Relaxed structures: Fm-3m Pt(100) on R-3m CdCl2(0001)

5 cells of Pt(100) on 3 of CdCl2(0001), with [001] along [1-210]; the film is strained by +1.4% and −2.4% in the plane and +1.1% along its normal. The learned potential PET-MAD placed the film on the substrate, for up to three pairs of terminations. DFT then relaxed up to 6 Å on each side of the interface, with the rest of the substrate held and the rest of the film rigid, and the same atoms of each slab alone.

The interface (Cd12Cl24Pt30), relaxed in r2SCAN+rVV10:
66
Lattice="3.8401 0 0 -1.9201 9.977 0 0 0 46.08" pbc="T T F"
Cl 1.917 1.107 6.582
Cl -0.003 4.432 6.582
Cl 1.917 7.758 6.582
Cd 3.838 -0.001 8.025
Cd 1.918 3.325 8.025
Cd -0.002 6.651 8.025
Cl -0.003 2.217 9.461
Cl 1.918 5.542 9.461
Cl -0.003 8.868 9.461
Cl 0 0 12.422
Cl 1.92 3.326 12.422
Cl 0 6.651 12.422
Cd 0 2.217 13.862
Cd 1.92 5.543 13.862
Cd 0 8.868 13.862
Cl 1.92 1.109 15.301
Cl 0 4.434 15.301
Cl 1.92 7.76 15.301
Cl 0 2.217 18.215
Cl 1.92 5.543 18.215
Cl 0 8.868 18.215
Cd 1.92 1.109 19.654
Cd 0 4.434 19.654
Cd 1.92 7.76 19.654
Cl 0 0 21.093
Cl 1.92 3.326 21.093
Cl 0 6.651 21.093
Cl 1.913 1.118 24.002
Cl -0.007 4.39 23.993
Cl 1.913 7.751 23.956
Cd -0.007 6.635 25.381
Cd 1.912 9.957 25.405
Cd 1.912 3.319 25.452
Cl 1.914 5.546 26.819
Cl -0.009 8.857 26.822
Cl -0.009 2.182 26.898
Pt -0.041 1.94 29.671
Pt -0.041 9.901 29.735
Pt 1.882 3.95 29.763
Pt -0.038 5.935 29.776
Pt 1.881 7.904 29.772
Pt 1.881 1.929 31.653
Pt -0.038 3.91 31.679
Pt 1.881 5.924 31.708
Pt -0.039 7.93 31.7
Pt 1.88 9.938 31.665
Pt -0.039 1.933 33.642
Pt 1.882 3.921 33.635
Pt 1.881 7.931 33.647
Pt -0.039 9.926 33.633
Pt -0.039 5.922 33.653
Pt 1.881 1.935 35.615
Pt -0.039 3.931 35.615
Pt 1.881 5.926 35.615
Pt -0.039 7.922 35.615
Pt 1.881 9.917 35.615
Pt -0.038 1.933 37.594
Pt 1.882 3.928 37.594
Pt -0.038 5.924 37.594
Pt 1.883 7.919 37.594
Pt -0.038 9.915 37.594
Pt 1.883 1.933 39.525
Pt -0.037 3.928 39.525
Pt 1.883 5.923 39.525
Pt -0.037 7.919 39.525
Pt 1.883 9.914 39.525

The strained slab of Fm-3m Pt(100) alone (Pt30), relaxed in r2SCAN+rVV10:
30
Lattice="3.8401 0 0 -1.9201 9.977 0 0 0 23.04" pbc="T T F"
Pt -0.039 1.936 6.639
Pt 1.881 3.932 6.64
Pt -0.039 5.926 6.64
Pt 1.881 7.921 6.64
Pt -0.039 9.917 6.64
Pt 1.881 1.935 8.569
Pt -0.039 3.931 8.57
Pt 1.881 5.926 8.571
Pt -0.039 7.922 8.571
Pt 1.881 9.917 8.57
Pt -0.04 1.935 10.532
Pt 1.881 3.93 10.532
Pt -0.04 5.926 10.532
Pt 1.881 7.923 10.532
Pt -0.039 9.918 10.532
Pt 1.881 1.936 12.507
Pt -0.04 3.931 12.507
Pt 1.881 5.926 12.507
Pt -0.04 7.922 12.507
Pt 1.881 9.917 12.507
Pt -0.038 1.933 14.487
Pt 1.882 3.929 14.487
Pt -0.038 5.924 14.487
Pt 1.882 7.919 14.487
Pt -0.038 9.915 14.487
Pt 1.882 1.933 16.417
Pt -0.038 3.928 16.417
Pt 1.882 5.924 16.417
Pt -0.038 7.919 16.417
Pt 1.882 9.914 16.417
